Relaxed structures: Pm-3m TaIr3(110) on I-42d ZnSiAs2(110)

2 cells of TaIr3(110) on 1 of ZnSiAs2(110), with [1-1-1] along [1-11]; the film is strained by +1.8% and −0.8% in the plane and −0.2% along its normal. The learned potential PET-MAD placed the film on the substrate, for up to three pairs of terminations. DFT then relaxed up to 6 Å on each side of the interface, with the rest of the substrate held and the rest of the film rigid, and the same atoms of each slab alone.

The interface (24 As, 30 Ir, 12 Si, 10 Ta and 12 Zn atoms), relaxed in r2SCAN+rVV10:
88
Lattice="6.734 0 0 -2.0907 6.4012 0 0 0 50.4" pbc="T T F"
As 1.37 3.942 7.182
As 5.725 0.596 7.486
Zn -0.705 3.013 7.981
Si 1.563 6.024 8.003
Zn 2.264 3.272 9.425
As 2.271 0.794 9.477
Si -2.055 6.389 9.513
As 4.592 4.024 9.618
Zn 3.385 0.008 11.535
As 5.685 0.818 11.471
Si 5.686 3.183 11.532
As 1.19 3.961 11.548
As 4.556 3.96 13.445
Zn 0 0 13.495
As 2.293 0.841 13.545
Si 2.322 3.201 13.495
As 1.248 4.041 15.422
Si 3.367 0 15.472
As 5.602 0.76 15.522
Zn -1.045 3.201 15.472
Si 0 0 17.449
As 2.235 0.76 17.399
Zn 2.322 3.201 17.449
As 4.615 4.041 17.499
Zn 3.367 0 19.426
As 5.66 0.841 19.376
Si -1.045 3.201 19.426
As 1.189 3.96 19.476
Zn 0 0 21.403
Si 2.322 3.201 21.403
As 4.556 3.96 21.353
As 2.293 0.841 21.453
As 1.248 4.041 23.33
Si 3.367 0 23.38
As 5.602 0.76 23.43
Zn -1.045 3.201 23.38
As 2.209 0.796 25.256
Si 4.656 6.357 25.338
Zn 2.265 3.242 25.441
As 4.577 4.006 25.378
Zn 1.311 6.314 27.127
Si -1.007 3.152 27.241
As 5.737 0.761 27.291
As 1.163 3.952 27.566
As 2.916 1.126 29.212
As 4.429 3.157 29.255
Zn 6.19 0.403 29.746
Si 1.338 3.878 30.02
Ir 1.431 1.529 31.042
Ir 3.636 4.581 31.018
Ir -0.763 3.063 31.086
Ir 1.482 6.163 31.081
Ta -0.773 5.438 32.338
Ir 5.863 0.633 32.412
Ta 3.671 2.216 32.4
Ir 1.454 3.828 32.515
Ir 1.399 1.418 33.79
Ir -0.817 3.034 33.803
Ir 3.725 4.627 33.778
Ir 1.5 6.232 33.797
Ta 5.865 0.626 35.096
Ir 3.661 2.226 35.139
Ir -0.753 5.425 35.132
Ta 1.456 3.826 35.152
Ir 1.396 1.426 36.511
Ir -0.81 3.027 36.508
Ir 3.717 4.627 36.511
Ir 1.511 6.228 36.508
Ir 5.865 0.627 37.881
Ta 3.66 2.227 37.881
Ir 1.453 3.828 37.881
Ta -0.753 5.427 37.881
Ir 1.395 1.426 39.255
Ir -0.811 3.026 39.255
Ir 3.717 4.627 39.255
Ir 1.511 6.227 39.255
Ta 5.863 0.625 40.632
Ir 3.659 2.226 40.632
Ta 1.451 3.825 40.632
Ir -0.753 5.426 40.632
Ir 1.405 1.417 42.078
Ir -0.822 3.033 42.077
Ir 3.727 4.618 42.078
Ir 1.5 6.233 42.077
Ir 5.868 0.623 43.234
Ta 3.658 2.224 43.208
Ir 1.456 3.824 43.234
Ta -0.754 5.425 43.208

The strained slab of Pm-3m TaIr3(110) alone (30 Ir and 10 Ta atoms), relaxed in r2SCAN+rVV10:
40
Lattice="6.734 0 0 -2.0907 6.4012 0 0 0 25.6" pbc="T T F"
Ir 1.432 1.395 6.768
Ir -0.823 3.03 6.768
Ir 3.754 4.595 6.768
Ir 1.498 6.231 6.768
Ta 3.671 2.213 7.943
Ta -0.742 5.414 7.943
Ir 5.878 0.612 8.056
Ir 1.465 3.813 8.056
Ir 1.405 1.414 9.406
Ir -0.797 3.011 9.406
Ir 3.727 4.614 9.406
Ir 1.525 6.212 9.406
Ta 5.877 0.613 10.737
Ta 1.465 3.813 10.737
Ir 3.671 2.212 10.759
Ir -0.741 5.413 10.759
Ir 1.407 1.412 12.115
Ir -0.799 3.013 12.112
Ir 3.729 4.613 12.115
Ir 1.523 6.213 12.112
Ir 5.877 0.613 13.485
Ta 3.671 2.212 13.485
Ir 1.465 3.813 13.485
Ta -0.741 5.413 13.485
Ir 1.407 1.412 14.859
Ir -0.799 3.012 14.859
Ir 3.729 4.613 14.859
Ir 1.522 6.213 14.859
Ta 5.875 0.611 16.236
Ir 3.671 2.212 16.236
Ta 1.463 3.811 16.236
Ir -0.741 5.412 16.236
Ir 1.417 1.403 17.682
Ir -0.81 3.019 17.681
Ir 3.739 4.604 17.682
Ir 1.511 6.219 17.681
Ir 5.88 0.609 18.838
Ta 3.67 2.21 18.812
Ir 1.468 3.809 18.838
Ta -0.742 5.41 18.812

The interface (24 As, 30 Ir, 12 Si, 10 Ta and 12 Zn atoms), relaxed in r2SCAN+rVV10:
88
Lattice="6.734 0 0 -2.0907 6.4012 0 0 0 50.4" pbc="T T F"
As 1.37 3.942 7.129
As 5.725 0.596 7.434
Zn -0.705 3.013 7.928
Si 1.563 6.024 7.951
As 2.271 0.794 9.425
Zn 2.264 3.272 9.373
Si -2.055 6.389 9.461
As 4.592 4.024 9.566
As 5.685 0.818 11.418
Zn 3.385 0.008 11.483
Si 5.686 3.183 11.48
As 1.19 3.961 11.496
Zn 0 0 13.442
Si 2.322 3.201 13.442
As 4.556 3.96 13.393
As 2.293 0.841 13.492
Si 3.367 0 15.419
Zn -1.045 3.201 15.419
As 1.248 4.041 15.369
As 5.602 0.76 15.469
As 2.235 0.76 17.346
Si 0 0 17.396
Zn 2.322 3.201 17.396
As 4.615 4.041 17.446
As 5.66 0.841 19.323
Zn 3.367 0 19.373
Si -1.045 3.201 19.373
As 1.189 3.96 19.423
As 4.556 3.96 21.3
Zn 0 0 21.35
As 2.293 0.841 21.4
Si 2.322 3.201 21.35
Si 3.367 0 23.327
Zn -1.045 3.201 23.327
As 1.248 4.041 23.277
As 5.602 0.76 23.377
As 2.207 0.801 25.192
As 4.576 4.007 25.321
Si -2.075 6.358 25.285
Zn 2.25 3.254 25.425
Zn 1.332 6.345 27.053
Si 5.702 3.146 27.192
As 5.754 0.754 27.252
As 1.12 4.007 27.567
As 2.808 1.167 29.062
As 4.38 3.168 29.141
Zn 6.368 0.337 29.667
Si 1.746 3.634 29.94
Ir 1.357 1.585 31.031
Ir 3.604 4.684 30.981
Ta -0.867 3.097 31.229
Ta 1.488 6.35 31.206
Ir 5.808 0.722 32.369
Ir -0.811 5.528 32.393
Ir 3.6 2.329 32.49
Ir 1.384 3.947 32.451
Ta 1.345 1.514 33.813
Ir -0.861 3.131 33.841
Ta 3.678 4.73 33.797
Ir 1.453 6.323 33.844
Ir 5.821 0.719 35.182
Ir 3.612 2.322 35.201
Ir 1.412 3.918 35.195
Ir -0.804 5.524 35.186
Ir 1.348 1.523 36.561
Ta -0.858 3.122 36.561
Ir 3.67 4.723 36.561
Ta 1.464 6.323 36.561
Ir 5.818 0.722 37.934
Ir 3.612 2.322 37.931
Ir 1.406 3.922 37.934
Ir -0.8 5.523 37.931
Ta 1.347 1.523 39.321
Ir -0.858 3.123 39.307
Ta 3.669 4.724 39.321
Ir 1.463 6.323 39.307
Ir 5.818 0.722 40.658
Ir 3.612 2.32 40.657
Ir 1.406 3.923 40.658
Ir -0.8 5.52 40.657
Ir 1.35 1.523 42.011
Ir 3.672 4.723 42.011
Ta -0.857 3.125 42.123
Ta 1.465 6.326 42.123
Ir 5.803 0.734 43.285
Ir 3.632 2.308 43.283
Ir 1.391 3.935 43.285
Ir -0.781 5.508 43.283

The strained slab of Pm-3m TaIr3(110) alone (30 Ir and 10 Ta atoms), relaxed in r2SCAN+rVV10:
40
Lattice="6.734 0 0 -2.0907 6.4012 0 0 0 25.6" pbc="T T F"
Ir 1.363 1.516 6.774
Ta -0.844 3.116 6.821
Ir 3.684 4.716 6.774
Ta 1.478 6.317 6.821
Ir 5.83 0.717 7.914
Ir 3.629 2.314 7.914
Ir 1.418 3.918 7.914
Ir -0.784 5.515 7.914
Ta 1.363 1.516 9.381
Ir -0.844 3.116 9.358
Ta 3.684 4.717 9.381
Ir 1.478 6.317 9.358
Ir 5.834 0.715 10.74
Ir 3.625 2.317 10.74
Ir 1.422 3.915 10.74
Ir -0.788 5.518 10.74
Ir 1.363 1.516 12.115
Ta -0.843 3.116 12.115
Ir 3.684 4.717 12.115
Ta 1.478 6.316 12.115
Ir 5.833 0.715 13.488
Ir 3.627 2.316 13.485
Ir 1.42 3.916 13.488
Ir -0.786 5.517 13.485
Ta 1.362 1.517 14.874
Ir -0.844 3.116 14.861
Ta 3.683 4.718 14.874
Ir 1.478 6.317 14.861
Ir 5.832 0.716 16.212
Ir 3.626 2.313 16.211
Ir 1.42 3.916 16.212
Ir -0.786 5.514 16.211
Ir 1.365 1.516 17.565
Ir 3.687 4.717 17.565
Ta -0.843 3.119 17.677
Ta 1.479 6.319 17.677
Ir 5.818 0.728 18.838
Ir 3.646 2.301 18.837
Ir 1.406 3.928 18.838
Ir -0.766 5.502 18.837
